Relaxed surfaces of Pd4Mg (P213)

Miller indices refer to the conventional cell with roughly a = 6.8 Å. A slab's termination, or an adsorbate's site, needn't be the most stable one. Unless it was free, the lattice is the bulk crystal's, which may come from another functional.

A (110) slab (12 Mg and 48 Pd atoms), relaxed in r2SCAN:
60
Lattice="6.7315 0 0 0 9.5198 0 0 0 28.5965" pbc="T T F"
Pd 5.577 3.235 7.791
Pd 4.235 8.354 7.79
Pd 4.853 5.756 8.052
Mg 2.193 6.653 8.09
Pd 3.721 1.486 8.2
Pd 6.306 0.57 8.285
Mg 1.245 2.401 8.799
Pd 0.559 4.905 8.904
Pd 6.515 7.564 9.248
Pd 1.998 9.123 9.17
Pd 3.149 4.232 9.566
Pd 3.727 7.066 10.158
Mg 4.677 9.46 10.192
Pd 5.445 2.573 10.316
Pd 2.897 1.757 10.732
Mg 5.447 5.241 10.654
Pd 0.396 0.671 11.096
Pd 1.37 6.322 11.106
Pd 0.995 3.613 11.426
Pd 5.841 7.829 11.94
Pd 2.606 8.746 11.985
Pd 4.007 3.615 12.376
Pd 4.705 0.849 12.743
Pd 3.641 6.288 12.75
Mg 2.044 1.789 13.134
Pd 6.269 5.301 13.051
Mg 1.237 7.113 13.685
Pd 0.381 9.489 13.69
Pd 6.361 2.746 13.848
Pd 1.927 4.416 13.972
Pd 5.292 7.484 14.624
Pd 2.995 9.154 14.749
Pd 3.747 2.411 14.906
Mg 4.602 4.786 14.911
Mg 5.41 0.591 15.462
Pd 2.904 6.598 15.546
Pd 0.275 5.612 15.846
Pd 1.34 1.531 15.853
Pd 0.642 8.285 16.22
Pd 5.972 3.154 16.611
Pd 2.476 4.071 16.656
Pd 4.361 8.287 17.171
Pd 3.762 1.709 17.5
Pd 4.735 5.577 17.491
Pd 6.262 0.623 17.864
Mg 2.081 6.659 17.943
Pd 2.079 9.326 18.281
Mg 1.311 2.439 18.405
Pd 0.361 4.833 18.438
Pd 6.515 7.667 19.031
Pd 3.15 4.336 19.348
Pd 5.364 2.776 19.427
Pd 3.924 6.995 19.693
Mg 4.611 9.498 19.798
Pd 2.941 1.81 20.312
Pd 0.355 0.894 20.396
Mg 5.559 5.247 20.506
Pd 1.487 6.144 20.545
Pd 0.87 3.546 20.806
Pd 2.211 8.664 20.806

A (110) slab (12 Mg and 48 Pd atoms), relaxed in r2SCAN with the first 23 atoms held:
60
Lattice="6.7315 0 0 0 9.5198 0 0 0 28.1409" pbc="T T F"
Pd 0.828 8.331 11.461
Pd 5.904 3.11 11.923
Pd 2.538 4.03 11.92
Pd 4.194 8.328 12.382
Pd 3.692 1.546 12.736
Pd 4.724 5.576 12.757
Pd 6.324 0.577 13.111
Mg 2.082 6.576 13.111
Mg 1.284 2.38 13.675
Pd 0.408 4.76 13.688
Pd 6.405 7.515 13.945
Pd 2.007 9.165 13.928
Pd 5.373 2.734 14.675
Pd 3.039 4.385 14.657
Mg 4.65 0 14.928
Pd 3.773 7.14 14.915
Pd 2.958 1.803 15.491
Mg 5.447 5.324 15.491
Pd 1.358 6.323 15.846
Pd 0.327 0.834 15.867
Pd 0.828 3.571 16.221
Pd 5.904 7.869 16.683
Pd 2.538 8.79 16.68
Pd 5.592 7.934 7.468
Pd 2.91 8.704 7.485
Pd 4.23 3.56 7.787
Pd 4.807 0.946 8.109
Mg 2.175 1.873 8.077
Pd 3.698 6.187 8.071
Pd 6.292 5.314 8.229
Pd 0.534 0.066 8.784
Mg 1.231 7.117 8.815
Pd 6.503 2.786 9.218
Pd 1.975 4.382 9.168
Pd 5.386 7.445 10.049
Pd 3.057 9.203 10.045
Pd 3.742 2.383 10.17
Mg 4.693 4.765 10.174
Mg 5.522 0.563 10.681
Pd 2.916 6.567 10.707
Pd 1.353 1.566 11.088
Pd 0.347 5.556 11.082
Pd 4.199 3.577 17.169
Pd 4.738 0.852 17.504
Pd 3.702 6.312 17.522
Mg 2.087 1.835 17.872
Pd 6.322 5.315 17.879
Pd 0.386 0.004 18.408
Mg 1.326 7.129 18.419
Pd 2.054 4.397 18.738
Pd 6.362 2.775 18.782
Pd 5.351 7.502 19.422
Pd 3.139 9.15 19.38
Pd 3.795 2.344 19.71
Mg 4.647 4.77 19.781
Pd 2.949 6.611 20.321
Mg 5.497 0.523 20.399
Pd 1.36 1.538 20.427
Pd 0.384 5.663 20.465
Pd 0.865 8.366 20.78

A (111) slab (12 Mg and 48 Pd atoms), relaxed in r2SCAN with the first 20 atoms held:
60
Lattice="9.5198 0 0 4.7599 8.2444 0 0 0 25.3666" pbc="T T F"
Pd 1.65 0.01 11.046
Pd 8.686 1.424 11.046
Pd 3.943 6.81 11.046
Pd 5.948 1.629 11.625
Pd 3.196 2.279 11.625
Pd 5.135 4.337 11.625
Pd 7.716 3.789 12.259
Pd 11.9 4.788 12.259
Pd 8.943 7.911 12.259
Mg 9.52 5.496 12.776
Pd 10.249 2.76 12.987
Pd 6.785 6.232 12.987
Pd 11.525 7.496 12.987
Pd 0 0 13.201
Mg 2.38 0.723 13.697
Mg 7.704 1.7 13.697
Mg 4.196 5.822 13.697
Pd 5.114 1.168 14.32
Pd 3.214 3.231 14.32
Pd 5.951 3.845 14.32
Pd 4.253 1.242 7.397
Pd 6.318 3.063 7.397
Pd 3.708 3.94 7.397
Pd 10.647 4.439 7.899
Pd 8.041 5.049 7.899
Pd 9.872 7.001 7.899
Pd 8.903 2.438 8.216
Pd 12.476 6.491 8.216
Pd 7.18 7.559 8.216
Mg 0 0 8.867
Pd 6.81 0.722 8.994
Pd 1.98 1.986 8.994
Pd 5.49 5.536 8.994
Pd 4.76 2.748 9.493
Mg 4.139 0.286 9.827
Mg 7.202 3.441 9.827
Mg 2.938 4.517 9.827
Pd 9.878 3.864 10.446
Pd 7.927 6.002 10.446
Pd 10.754 6.623 10.446
Pd 8.757 4.029 14.942
Pd 11.172 5.569 14.942
Pd 8.631 6.891 14.942
Pd 9.882 1.58 15.474
Pd 5.947 7.141 15.474
Pd 12.73 7.768 15.474
Pd 3.039 1.057 16.168
Pd 7.085 2.103 16.168
Pd 4.156 5.084 16.168
Pd 11.433 3.501 16.741
Pd 6.835 4.837 16.741
Pd 10.291 8.151 16.741
Mg 4.76 2.748 16.952
Pd 9.52 5.496 17.067
Mg 8.898 3.092 17.733
Mg 11.913 6.16 17.733
Mg 7.749 7.237 17.733
Pd 8.034 0.436 17.982
Pd 1.12 1.069 17.982
Pd 5.126 6.74 17.982

A (100) slab (8 Mg and 32 Pd atoms), relaxed in r2SCAN:
40
Lattice="6.7315 0 0 0 6.7315 0 0 0 27.1342" pbc="T T F"
Mg 1.173 5.505 7.232
Pd 3.721 4.262 7.338
Pd 5.439 6.378 7.945
Pd 6.3 3.681 8.001
Pd 0.71 1.3 8.389
Pd 4.267 2.017 8.839
Pd 2.929 6.413 8.791
Pd 2.001 3.637 9.285
Mg 4.648 4.654 9.791
Pd 0.401 5.72 9.951
Mg 2.11 1.261 10.604
Pd 6.427 2.645 10.569
Pd 4.771 0.352 10.983
Pd 3.777 2.955 11.47
Pd 2.604 5.382 11.556
Pd 0.418 0.418 12.274
Pd 5.838 4.761 12.262
Pd 1.366 3.068 12.702
Pd 3.073 0.813 13.218
Mg 5.454 2.093 13.177
Pd 3.659 4.179 13.916
Mg 1.278 5.459 13.958
Pd 5.366 6.434 14.432
Pd 0.894 1.395 14.872
Pd 6.314 3.784 14.86
Pd 4.127 2.016 15.578
Pd 2.955 6.321 15.664
Pd 1.96 3.718 16.151
Mg 4.622 4.627 16.53
Pd 0.304 6.011 16.565
Pd 6.33 2.354 17.183
Mg 2.083 1.288 17.343
Pd 4.73 0.271 17.849
Pd 3.802 3.047 18.343
Pd 2.465 5.383 18.295
Pd 6.022 4.665 18.745
Pd 0.432 0.316 19.133
Pd 1.292 3.013 19.189
Pd 3.011 0.896 19.796
Mg 5.558 2.139 19.903

A (210) slab (16 Mg and 64 Pd atoms), relaxed in r2SCAN:
80
Lattice="6.7315 0 0 0 15.0521 0 0 0 26.5179" pbc="T T F"
Pd 4.755 9.882 7.368
Mg 4.77 3.972 7.528
Mg 2.072 10.732 7.723
Pd 0.453 8.661 7.797
Pd 4.157 12.545 7.832
Pd 2.863 5.504 8.418
Pd 5.412 6.451 8.411
Pd 3.051 8.19 8.613
Pd 0.415 4.364 8.68
Pd 6.244 14.114 8.744
Pd 5.605 1.854 8.804
Pd 3.681 0.033 8.919
Pd 2.788 2.724 8.907
Pd 6.467 11.379 8.903
Pd 1.939 12.94 9.382
Mg 5.477 8.83 9.674
Pd 3.731 10.711 9.743
Mg 1.249 0.569 9.817
Pd 0.956 6.899 9.86
Pd 4.794 4.09 10.195
Pd 1.335 9.636 10.313
Mg 4.672 12.992 10.44
Pd 4.042 6.676 10.73
Pd 0.447 2.761 10.797
Mg 2.137 4.687 10.783
Pd 5.389 0.49 11.164
Pd 2.899 14.51 11.536
Pd 3.07 2.142 11.592
Pd 5.875 10.859 11.611
Pd 0.342 13.433 11.553
Pd 6.433 5.364 11.94
Pd 6.291 8.055 11.916
Pd 3.655 9.127 11.91
Pd 2.541 11.727 11.904
Pd 1.972 6.916 12.475
Mg 5.461 2.784 12.667
Pd 3.766 4.676 12.736
Pd 0.816 0.875 12.822
Mg 1.249 9.606 13.03
Pd 4.731 12.976 13.164
Pd 1.365 3.582 13.353
Mg 4.615 6.952 13.488
Pd 4.182 0.63 13.696
Pd 0.401 11.882 13.782
Mg 2.095 13.773 13.851
Pd 5.337 9.641 14.043
Pd 5.906 4.83 14.614
Pd 0.289 7.43 14.608
Pd 2.925 8.502 14.601
Pd 3.068 11.193 14.578
Pd 2.509 5.698 14.907
Pd 6.436 14.415 14.926
Pd 6.265 2.047 14.982
Pd 3.708 3.124 14.965
Pd 2.024 1.015 15.353
Mg 5.502 11.87 15.734
Pd 3.813 13.796 15.721
Pd 0.676 9.881 15.787
Mg 1.307 3.566 16.078
Pd 4.7 6.921 16.205
Pd 1.428 12.467 16.323
Mg 4.615 0.936 16.701
Pd 4.322 9.658 16.658
Pd 0.365 5.846 16.775
Mg 2.111 7.727 16.844
Pd 5.304 3.617 17.136
Pd 0.316 1.472 17.599
Pd 3.101 5.179 17.615
Pd 6.153 13.833 17.611
Pd 2.239 14.703 17.714
Pd 2.878 2.443 17.774
Pd 3.781 12.193 17.838
Pd 6.416 8.368 17.905
Pd 2.047 10.106 18.107
Pd 6.228 11.053 18.1
Pd 0.791 4.012 18.686
Pd 3.819 7.896 18.721
Mg 5.438 5.826 18.795
Mg 1.404 12.585 18.99
Pd 1.389 6.675 19.15

A (201) slab (16 Mg and 64 Pd atoms), relaxed in r2SCAN:
80
Lattice="6.7315 0 0 0 15.0521 0 0 0 26.7728" pbc="T T F"
Pd 0.553 0.357 7.311
Pd 3.722 11.831 7.446
Pd 6.323 11.08 7.885
Mg 1.254 13.029 7.88
Pd 4.281 9.216 7.977
Mg 5.323 1.475 8.537
Pd 5.348 13.684 8.613
Pd 2.915 0.41 8.661
Pd 1.26 2.528 8.8
Mg 2.189 7.727 8.753
Pd 2.823 4.886 8.98
Pd 1.997 10.449 9.002
Pd 4.749 6.759 9.099
Pd 5.671 4.173 9.16
Pd 6.51 8.937 9.588
Mg 4.68 11.133 9.849
Pd 2.958 13.036 9.775
Pd 0.508 6.249 9.941
Pd 0.584 14.886 10
Pd 3.651 2.673 10.254
Pd 0.327 12.157 10.424
Pd 3.749 8.847 10.595
Pd 4.354 0.073 10.878
Pd 6.289 2.1 10.934
Mg 1.232 4.019 10.934
Pd 3.033 6.229 11.289
Mg 5.517 7.284 11.647
Pd 1.354 8.355 11.736
Pd 2.526 10.972 11.71
Pd 5.318 4.598 11.808
Pd 1.99 1.404 11.989
Pd 5.892 10.108 12.049
Pd 4.75 12.696 12.045
Mg 2.086 13.785 12.018
Pd 6.437 14.969 12.634
Pd 2.912 3.964 12.821
Mg 4.625 2.077 12.863
Pd 0.817 5.87 12.935
Pd 0.418 12.245 13.165
Pd 3.675 8.884 13.291
Pd 0.31 3.157 13.482
Pd 3.784 14.848 13.608
Pd 4.183 6.171 13.838
Mg 1.259 9.964 13.909
Pd 6.278 8.077 13.952
Pd 3.072 12.125 14.139
Pd 2.526 1.933 14.724
Pd 1.384 14.398 14.728
Pd 5.356 10.638 14.784
Mg 5.452 13.309 14.755
Pd 4.72 3.686 15.037
Pd 1.953 7.444 14.964
Pd 5.892 1.07 15.063
Mg 2.152 4.757 15.126
Pd 6.399 5.813 15.484
Mg 4.598 8.023 15.839
Pd 2.923 9.942 15.839
Pd 0.988 11.969 15.895
Pd 0.383 3.194 16.177
Pd 3.693 14.937 16.349
Pd 0.286 9.368 16.518
Pd 3.874 5.793 16.832
Pd 3.95 12.207 16.773
Mg 1.314 0.908 16.924
Pd 6.324 14.058 16.998
Pd 3.144 3.105 17.184
Pd 2.305 7.869 17.613
Pd 1.383 5.283 17.674
Pd 5.363 1.592 17.771
Pd 6.189 7.156 17.793
Mg 5.554 4.315 18.02
Pd 4.625 9.514 17.973
Pd 6.281 11.632 18.111
Mg 1.957 10.566 18.236
Pd 1.983 13.41 18.16
Pd 0.915 2.826 18.795
Pd 2.957 0.962 18.887
Mg 4.62 14.064 18.893
Pd 0.356 0.211 19.327
Pd 3.919 11.684 19.462

A (221) slab (20 Mg and 80 Pd atoms), relaxed in r2SCAN with the first 32 atoms held:
100
Lattice="9.5198 0 0 4.7599 14.2796 0 0 0 25.3976" pbc="T T F"
Pd 8.703 1.399 10.78
Pd 9.874 12.727 10.979
Mg 4.196 9.102 11.356
Pd 10.249 5.963 11.506
Pd 4.183 2.789 11.648
Pd 5.135 13.456 12.01
Pd 8.686 10.496 12.246
Pd 6.765 2.587 12.461
Pd 9.52 3.365 12.463
Mg 7.704 5.136 12.477
Pd 5.951 7.37 12.494
Pd 11.9 14.063 12.498
Pd 11.17 9.135 12.631
Pd 12.716 11.476 12.571
Mg 2.38 4.196 12.743
Pd 3.214 6.779 12.661
Pd 5.948 10.85 12.747
Mg 4.76 0.605 12.802
Pd 2.025 1.371 12.805
Pd 7.716 13.102 12.77
Pd 8.703 7.745 13.024
Pd 5.114 4.794 13.222
Mg 8.956 1.169 13.599
Pd 10.249 12.31 13.75
Pd 4.183 9.135 13.891
Pd 9.895 5.523 14.254
Pd 3.926 2.563 14.49
Pd 7.14 6.13 14.742
Pd 6.765 8.934 14.705
Pd 9.52 9.712 14.707
Mg 7.704 11.482 14.721
Pd 5.951 13.717 14.737
Pd 8.925 4.37 7.169
Pd 5.066 0.737 7.837
Pd 2.416 1.386 7.918
Pd 4.679 4.912 7.922
Mg 2.919 6.825 7.88
Pd 13.3 11.968 7.994
Pd 10.751 8.962 8.136
Pd 7.694 0.33 8.155
Pd 1.893 4.255 8.224
Mg 7.099 5.781 8.206
Pd 7.964 13.088 8.202
Mg 9.513 2.151 8.301
Pd 7.902 8.408 8.313
Pd 6.347 10.81 8.26
Pd 6.843 2.919 8.428
Pd 10.686 12.522 8.356
Pd 3.97 9.329 8.641
Pd 9.842 6.44 8.703
Mg 4.147 2.791 9.122
Pd 8.934 10.738 9.157
Pd 5.488 13.914 9.179
Pd 5.151 7.096 9.638
Pd 8.766 4.176 9.956
Pd 11.905 7.692 10.25
Pd 11.495 10.57 10.233
Mg 12.479 13.139 10.224
Pd 5.985 1.049 10.304
Pd 4.778 11.33 10.327
Pd 3.219 0.439 10.399
Pd 1.644 2.696 10.409
Pd 3.272 5.151 10.38
Pd 5.97 4.525 10.486
Pd 7.712 6.745 10.515
Mg 9.505 8.601 10.544
Mg 7.195 12.101 10.495
Pd 6.766 9.298 10.605
Pd 6.428 1.285 14.848
Pd 1.218 2.848 14.91
Pd 7.991 3.55 14.886
Pd 12.749 13.127 14.878
Mg 4.751 6.924 14.994
Pd 11.5 7.677 14.984
Mg 11.899 10.566 15.021
Pd 2.94 5.094 15.06
Pd 8.764 14.063 15.293
Pd 5.069 11.19 15.377
Pd 5.499 4.334 16.035
Mg 8.89 7.552 16.054
Pd 8.923 1.152 16.189
Pd 9.892 11.843 16.531
Pd 3.831 8.881 16.679
Pd 2.077 1.028 16.814
Pd 4.765 1.804 16.917
Pd 10.711 5.876 16.959
Pd 8.006 9.9 17.008
Pd 7.164 12.486 17.032
Pd 7.916 5.305 17.121
Pd 6.311 7.681 17.08
Pd 10.699 9.235 17.118
Pd 11.452 14.025 17.062
Mg 2.953 3.636 17.229
Pd 9.784 3.407 17.267
Pd 3.914 6.252 17.332
Mg 7.146 2.647 17.39
Pd 12.463 11.42 17.359
Mg 4.738 13.241 17.362
Pd 5.546 10.488 17.86
Mg 8.997 13.888 18.08

A (211) slab (16 Mg and 64 Pd atoms), relaxed in r2SCAN with the first 32 atoms held:
80
Lattice="9.5198 0 0 0 11.6593 0 0 0 25.3524" pbc="T T F"
Pd 6.41 0.492 10.668
Mg 2.38 4.167 10.656
Pd 0.73 6.325 10.666
Pd 2.38 8.479 10.656
Mg 7.704 5.088 10.982
Pd 3.926 1.825 11.14
Pd 5.114 4.379 11.392
Mg 0 8.975 11.379
Pd 8.943 11.424 11.697
Pd 1.188 1.825 11.754
Pd 6.785 9.598 11.824
Pd 7.956 2.438 11.97
Pd 3.214 6.325 12.08
Pd 2.005 10.79 12.245
Pd 5.951 6.903 12.285
Mg 4.196 8.975 12.356
Pd 0.375 4.379 12.656
Pd 4.76 11.424 12.696
Pd 8.703 6.903 12.935
Pd 2.957 3.651 13.071
Mg 7.14 0.281 13.404
Pd 5.49 2.438 13.414
Pd 7.14 4.593 13.404
Pd 1.65 8.265 13.416
Mg 2.944 1.202 13.73
Pd 8.686 9.598 13.888
Pd 0.354 0.492 14.141
Mg 4.76 5.088 14.127
Pd 4.183 7.537 14.446
Pd 5.948 9.598 14.502
Pd 2.025 5.712 14.572
Pd 3.196 10.211 14.718
Pd 0.335 0.319 7.41
Pd 8.991 2.91 7.624
Pd 2.985 11.379 7.587
Pd 7.189 0.781 7.836
Mg 7.08 8.071 7.905
Pd 1.527 4.67 8.218
Mg 3.103 8.902 8.192
Pd 5.556 10.365 8.233
Pd 8.531 5.659 8.464
Mg 4.739 1.318 8.625
Pd 0.354 8.172 8.705
Pd 4.121 3.824 8.838
Pd 2.029 1.915 8.977
Pd 5.907 5.805 9.117
Pd 3.27 6.393 9.247
Pd 8.054 10.22 9.263
Pd 6.716 3.093 9.384
Mg 8.916 1.191 9.643
Pd 1.237 10.742 9.564
Pd 5.117 8.296 9.901
Pd 9.491 3.624 10.068
Pd 3.868 10.851 10.222
Pd 7.697 7.564 10.315
Pd 8.015 2.444 14.818
Pd 6.801 6.968 14.925
Pd 1.181 3.012 15.021
Mg 8.949 5.067 15.133
Pd 5.12 0.47 15.328
Pd 0.062 7.584 15.475
Pd 4.042 2.973 15.667
Pd 7.817 11.424 15.836
Pd 0.789 10.183 16.018
Pd 6.382 4.429 16.143
Pd 2.343 0.747 16.198
Mg 2.425 7.92 16.449
Pd 3.892 5.635 16.611
Mg 7.768 8.952 16.675
Pd 5.163 8.163 16.853
Mg 9.518 1.22 17.039
Pd 6.631 1.885 17.09
Pd 1.16 5.588 17.096
Pd 8.808 3.643 17.304
Pd 7.954 6.331 17.28
Pd 3.328 10.208 17.338
Pd 5.888 10.735 17.462
Pd 2.103 3.135 17.559
Mg 4.186 1.161 17.941
Pd 4.779 3.637 18.175

A (110) slab (8 Mg and 32 Pd atoms), relaxed in RPBE:
40
Lattice="6.8706 0 0 0 9.7165 0 0 0 24.0282" pbc="T T F"
Pd 5.822 3.187 7.468
Pd 4.297 8.442 7.82
Pd 4.834 5.719 8.138
Pd 6.446 0.523 8.242
Pd 3.824 1.49 8.159
Mg 2.18 6.749 8.241
Mg 1.283 2.422 8.815
Pd 0.457 4.921 8.925
Pd 2.025 9.334 9.207
Pd 6.619 7.669 9.268
Pd 3.071 4.442 9.867
Pd 5.493 2.725 10.102
Mg 4.781 9.702 10.228
Pd 3.824 7.258 10.262
Pd 2.97 1.851 10.792
Mg 5.56 5.4 10.786
Pd 0.361 0.798 11.129
Pd 1.402 6.397 11.184
Pd 0.849 3.632 11.51
Pd 6.038 8.026 12.021
Pd 2.603 8.978 12.007
Pd 4.284 3.655 12.518
Pd 4.838 0.891 12.844
Pd 3.796 6.489 12.9
Mg 2.125 1.887 13.243
Pd 6.405 5.436 13.236
Pd 0.389 0.029 13.766
Mg 1.346 7.302 13.8
Pd 2.057 4.563 13.926
Pd 6.506 2.845 14.161
Pd 5.46 7.67 14.821
Pd 3.184 9.335 14.76
Pd 3.892 2.366 15.103
Mg 4.718 4.865 15.213
Mg 5.616 0.538 15.787
Pd 3.011 6.765 15.786
Pd 1.398 1.569 15.89
Pd 0.389 5.798 15.87
Pd 0.861 8.562 16.209
Pd 2.386 4.101 16.56

A (110) slab with H added as an adsorbate (1 H, 8 Mg and 32 Pd atoms), relaxed in RPBE with the first 21 atoms held:
41
Lattice="6.8706 0 0 0 9.7165 0 0 0 24.0282" pbc="T T F"
Pd 5.822 3.187 6.218
Pd 4.297 8.442 6.57
Pd 3.824 1.49 6.909
Pd 4.834 5.719 6.888
Pd 6.446 0.523 6.992
Mg 2.18 6.749 6.991
Mg 1.283 2.422 7.565
Pd 0.457 4.921 7.675
Pd 6.619 7.669 8.018
Pd 2.025 9.334 7.957
Pd 3.071 4.442 8.617
Pd 5.493 2.725 8.852
Pd 3.824 7.258 9.012
Mg 4.781 9.702 8.978
Pd 2.97 1.851 9.542
Mg 5.56 5.4 9.536
Pd 0.361 0.798 9.879
Pd 1.402 6.397 9.934
Pd 0.849 3.632 10.26
Pd 6.038 8.026 10.771
Pd 2.603 8.978 10.757
Pd 4.279 3.659 11.263
Pd 4.832 0.883 11.585
Pd 3.792 6.478 11.646
Mg 2.121 1.895 11.989
Pd 6.406 5.444 11.994
Pd 0.383 0.037 12.512
Mg 1.357 7.31 12.566
Pd 2.038 4.559 12.678
Pd 6.492 2.839 12.894
Pd 5.433 7.683 13.535
Pd 3.156 9.363 13.515
Pd 3.894 2.366 13.848
Mg 4.692 4.878 13.954
Mg 5.598 0.536 14.536
Pd 1.384 1.585 14.634
Pd 0.367 5.87 14.643
Pd 3.016 6.802 14.604
Pd 0.842 8.608 14.957
Pd 2.377 4.095 15.3
H 1.913 5.8 15.669

A (110) slab with H added as an adsorbate (1 H, 8 Mg and 32 Pd atoms), relaxed in RPBE with the first 21 atoms held:
41
Lattice="6.8706 0 0 0 9.7165 0 0 0 24.0282" pbc="T T F"
Pd 5.822 3.187 6.218
Pd 4.297 8.442 6.57
Pd 3.824 1.49 6.909
Pd 4.834 5.719 6.888
Pd 6.446 0.523 6.992
Mg 2.18 6.749 6.991
Mg 1.283 2.422 7.565
Pd 0.457 4.921 7.675
Pd 6.619 7.669 8.018
Pd 2.025 9.334 7.957
Pd 3.071 4.442 8.617
Pd 5.493 2.725 8.852
Pd 3.824 7.258 9.012
Mg 4.781 9.702 8.978
Pd 2.97 1.851 9.542
Mg 5.56 5.4 9.536
Pd 0.361 0.798 9.879
Pd 1.402 6.397 9.934
Pd 0.849 3.632 10.26
Pd 6.038 8.026 10.771
Pd 2.603 8.978 10.757
Pd 4.288 3.659 11.262
Pd 4.842 0.888 11.589
Pd 3.797 6.488 11.657
Mg 2.117 1.886 11.986
Pd 6.41 5.451 11.984
Pd 0.381 0.033 12.53
Mg 1.359 7.306 12.571
Pd 2.058 4.548 12.679
Pd 6.507 2.866 12.923
Pd 3.188 9.355 13.508
Pd 5.463 7.671 13.567
Pd 3.891 2.371 13.838
Mg 4.708 4.871 13.952
Mg 5.61 0.546 14.548
Pd 1.39 1.588 14.633
Pd 0.4 5.767 14.629
Pd 3.035 6.811 14.59
Pd 0.894 8.588 15
Pd 2.436 4.102 15.319
H 1.459 6.905 15.554

A (110) slab with O added as an adsorbate (8 Mg, 1 O and 32 Pd atoms), relaxed in RPBE with the first 21 atoms held:
41
Lattice="6.8706 0 0 0 9.7165 0 0 0 24.0282" pbc="T T F"
Pd 5.822 3.187 6.218
Pd 4.297 8.442 6.57
Pd 3.824 1.49 6.909
Pd 4.834 5.719 6.888
Pd 6.446 0.523 6.992
Mg 2.18 6.749 6.991
Mg 1.283 2.422 7.565
Pd 0.457 4.921 7.675
Pd 6.619 7.669 8.018
Pd 2.025 9.334 7.957
Pd 3.071 4.442 8.617
Pd 5.493 2.725 8.852
Pd 3.824 7.258 9.012
Mg 4.781 9.702 8.978
Pd 2.97 1.851 9.542
Mg 5.56 5.4 9.536
Pd 0.361 0.798 9.879
Pd 1.402 6.397 9.934
Pd 0.849 3.632 10.26
Pd 6.038 8.026 10.771
Pd 2.603 8.978 10.757
Pd 4.294 3.643 11.261
Pd 4.83 0.877 11.618
Pd 3.793 6.497 11.655
Mg 2.087 1.863 11.975
Pd 6.403 5.428 11.979
Mg 1.338 7.3 12.547
Pd 0.366 0.02 12.569
Pd 2.054 4.554 12.667
Pd 6.507 2.829 12.905
Pd 3.17 9.323 13.495
Pd 5.463 7.656 13.566
Pd 3.835 2.391 13.803
Mg 4.716 4.873 13.947
Pd 3.006 6.778 14.541
Mg 5.504 0.545 14.626
Pd 0.402 5.776 14.605
Pd 1.471 1.582 14.757
Pd 0.859 8.463 15.077
Pd 2.413 4.128 15.331
O 0.17 0.488 15.854

A (110) slab with O added as an adsorbate (8 Mg, 1 O and 32 Pd atoms), relaxed in RPBE with the first 21 atoms held:
41
Lattice="6.8706 0 0 0 9.7165 0 0 0 24.0282" pbc="T T F"
Pd 5.822 3.187 6.218
Pd 4.297 8.442 6.57
Pd 3.824 1.49 6.909
Pd 4.834 5.719 6.888
Pd 6.446 0.523 6.992
Mg 2.18 6.749 6.991
Mg 1.283 2.422 7.565
Pd 0.457 4.921 7.675
Pd 6.619 7.669 8.018
Pd 2.025 9.334 7.957
Pd 3.071 4.442 8.617
Pd 5.493 2.725 8.852
Pd 3.824 7.258 9.012
Mg 4.781 9.702 8.978
Pd 2.97 1.851 9.542
Mg 5.56 5.4 9.536
Pd 0.361 0.798 9.879
Pd 1.402 6.397 9.934
Pd 0.849 3.632 10.26
Pd 6.038 8.026 10.771
Pd 2.603 8.978 10.757
Pd 4.152 3.707 11.229
Pd 4.779 0.854 11.551
Pd 3.787 6.482 11.672
Mg 2.187 1.871 12.036
Pd 6.354 5.45 12.049
Pd 6.444 2.776 12.433
Pd 0.395 0.035 12.517
Mg 1.343 7.283 12.557
Pd 2.005 4.519 12.794
Pd 3.238 9.221 13.442
Pd 5.535 7.678 13.597
Mg 4.896 4.48 14.144
Pd 3.503 2.129 14.289
Pd 3.155 6.648 14.448
Mg 5.582 0.541 14.537
Pd 1.004 2.023 14.574
O 5.597 2.587 14.596
Pd 0.451 5.929 14.7
Pd 0.974 8.694 14.942
Pd 2.402 4.252 15.513

A (111) slab (12 Mg and 48 Pd atoms), relaxed in RPBE with the first 31 atoms held:
60
Lattice="9.7165 0 0 4.8582 8.4147 0 0 0 25.5959" pbc="T T F"
Pd 8.196 0.452 6.121
Pd 1.152 1.091 6.121
Pd 5.227 6.872 6.121
Mg 9.103 3.138 6.445
Mg 12.163 6.315 6.445
Mg 7.883 7.376 6.445
Pd 9.716 5.61 7.062
Mg 4.858 2.805 7.294
Pd 11.684 3.581 7.402
Pd 6.976 4.92 7.402
Pd 10.489 8.328 7.402
Pd 3.083 1.078 7.999
Pd 7.241 2.131 7.999
Pd 4.25 5.205 7.999
Pd 10.09 1.608 8.7
Pd 6.064 7.287 8.7
Pd 12.996 7.935 8.7
Pd 8.937 4.111 9.24
Pd 11.404 5.684 9.24
Pd 8.808 7.034 9.24
Pd 5.215 1.191 9.877
Pd 3.282 3.302 9.877
Pd 6.077 3.921 9.877
Mg 2.429 0.74 10.518
Mg 7.861 1.734 10.518
Mg 4.285 5.941 10.518
Pd 0 0 11.03
Pd 10.456 2.819 11.243
Pd 6.93 6.365 11.243
Pd 11.763 7.645 11.243
Mg 9.716 5.61 11.454
Pd 7.886 3.866 11.959
Pd 12.142 4.897 11.959
Pd 9.122 8.067 11.959
Pd 6.087 1.632 12.595
Pd 3.228 2.327 12.595
Pd 5.259 4.455 12.595
Pd 1.665 0.016 13.278
Pd 8.87 1.434 13.278
Pd 4.039 6.965 13.278
Pd 10.08 3.943 13.824
Pd 8.091 6.129 13.824
Pd 10.978 6.758 13.824
Mg 4.229 0.296 14.442
Mg 7.346 3.514 14.442
Mg 3 4.605 14.442
Pd 4.858 2.805 14.763
Pd 6.94 0.743 15.332
Pd 2.031 2.033 15.332
Pd 5.603 5.639 15.332
Mg 0 0 15.498
Pd 9.083 2.501 16.109
Pd 12.726 6.616 16.109
Pd 7.341 7.713 16.109
Pd 10.866 4.534 16.417
Pd 8.21 5.152 16.417
Pd 10.073 7.143 16.417
Pd 4.356 1.27 16.924
Pd 6.439 3.138 16.924
Pd 3.78 4.007 16.924
